Relaxed point defects in Pb4SrSe5 (I4/m)

Each is one defect in a periodic cell, named by the atoms that it adds and removes. Nearby atoms may have rearranged, and its site needn't be the most stable one. Unless it was free, the lattice is the bulk crystal's, which may come from another functional.

Se in place of one Sr atom (Pb40Se51Sr9, charge +2), relaxed in r2SCAN+rVV10:
100
Lattice="9.7527 9.7527 6.1591 -9.7527 0 12.3182 14.629 -4.8763 3.0796" pbc="T T T"
Se 12.021 -3.907 3.005
Pb 8.677 -2.881 3.042
Pb 2.813 -0.924 2.988
Se 0.014 0.006 2.982
Se 5.971 -1.972 3.056
Pb 6.783 1.03 3.142
Se 3.909 1.925 3.119
Pb 5.837 -1.916 6.145
Sr -0.001 -0.018 6.126
Se -2.924 0.966 6.072
Se 6.812 0.961 6.123
Se 16.569 0.98 6.121
Pb 3.899 1.926 6.142
Se 0.993 2.917 6.059
Se 10.743 2.956 6.098
Pb 11.681 -3.877 6.235
Se 8.767 -2.933 6.206
Pb 15.56 -1.944 6.236
Se 2.941 -0.961 6.184
Se 12.68 -0.966 6.199
Sr 9.747 0.016 6.162
Pb 13.641 1.994 6.177
Pb 7.83 3.977 6.154
Se 4.889 4.916 6.157
Se 14.628 4.89 6.165
Pb 11.659 5.913 6.167
Se 8.752 6.835 6.197
Pb 8.773 -2.915 9.216
Se 5.86 -1.956 9.221
Pb 2.912 -0.935 9.192
Pb 12.663 -0.932 9.226
Se -0.034 -0.03 9.212
Se 9.75 0 9.236
Pb 20.477 2.826 9.245
Sr 4.871 4.889 9.244
Sr 14.62 4.883 9.248
Se 1.936 5.842 9.204
Se 11.687 5.86 9.208
Pb 8.767 6.882 9.164
Se 5.855 7.833 9.19
Pb -2.947 1.017 9.251
Pb 6.833 1.036 9.253
Pb 16.558 1.009 9.265
Se 3.884 1.948 9.277
Se 13.633 1.948 9.289
Pb 10.717 2.947 9.25
Pb 0.973 2.985 9.268
Se 7.801 3.911 9.282
Se 17.549 3.9 9.286
Pb 5.846 -1.851 12.186
Se 0.972 2.943 12.243
Se 2.919 -0.967 12.35
Sr -0.01 0.006 12.297
Sr 9.753 0.009 12.317
Se -2.955 0.985 12.266
Se 6.81 0.962 12.283
Pb -5.784 1.883 12.293
Pb 3.881 1.983 12.276
Pb 13.644 1.967 12.322
Se 10.735 2.952 12.266
Pb -1.95 3.938 12.302
Pb 7.802 3.933 12.279
Pb 17.55 3.927 12.309
Se 4.869 4.878 12.323
Se 14.607 4.887 12.338
Pb 11.686 5.84 12.275
Pb 1.944 5.874 12.349
Pb 5.817 7.802 12.306
Se 8.748 -2.928 12.363
Se 12.681 -0.975 12.353
Se 8.743 6.806 12.367
Se 4.582 -4.328 15.136
Se 5.689 -2.245 15.306
Pb 2.835 -0.764 15.371
Se -0.001 -0.02 15.382
Se 9.742 -0.001 15.395
Pb 6.86 1.093 15.446
Se 3.903 1.969 15.443
Pb 10.741 2.894 15.414
Pb 0.957 2.998 15.427
Se 7.763 3.797 15.442
Se -1.95 3.908 15.44
Sr 4.871 4.895 15.405
Sr 14.625 4.871 15.38
Se 1.94 5.854 15.371
Se 11.7 5.852 15.374
Pb 8.767 6.9 15.356
Se 5.863 7.829 15.355
Pb 2.95 8.797 15.424
Se 13.644 1.959 15.459
Se 17.537 3.909 15.461
Pb -1.005 6.816 15.453
Pb 11.617 5.887 18.339
Se 10.744 2.944 18.43
Pb 5.764 7.827 18.441
Sr 9.743 0.007 18.469
Pb 7.783 3.9 18.499
Se 8.806 6.804 18.523
Se 2.961 8.784 18.511
Se 14.639 4.864 18.634
